Relaxed crystal structures

BaMg2Ag2 (I4/mmm), relaxed in r2SCAN:
{"group": "I4/mmm", "cell": {"a": 4.558, "c": 12.808}, "sites": [["Ba", "2a", 0, 0, 0], ["Mg", "4d", 0, 0.5, 0.25], ["Ag", "4e", 0, 0, 0.3847]]}

BaMg2Au2 (I4/mmm), relaxed in r2SCAN:
{"group": "I4/mmm", "cell": {"a": 4.464, "c": 12.675}, "sites": [["Ba", "2a", 0, 0, 0], ["Mg", "4d", 0, 0.5, 0.25], ["Au", "4e", 0, 0, 0.3797]]}

BaMg2Cu2 (I4/mmm), relaxed in r2SCAN:
{"group": "I4/mmm", "cell": {"a": 4.404, "c": 12.158}, "sites": [["Ba", "2a", 0, 0, 0], ["Mg", "4d", 0, 0.5, 0.25], ["Cu", "4e", 0, 0, 0.3922]]}

CaMg2Cu2 (I4/mmm), relaxed in r2SCAN:
{"group": "I4/mmm", "cell": {"a": 4.201, "c": 11.591}, "sites": [["Ca", "2a", 0, 0, 0], ["Mg", "4d", 0, 0.5, 0.25], ["Cu", "4e", 0, 0, 0.3978]]}
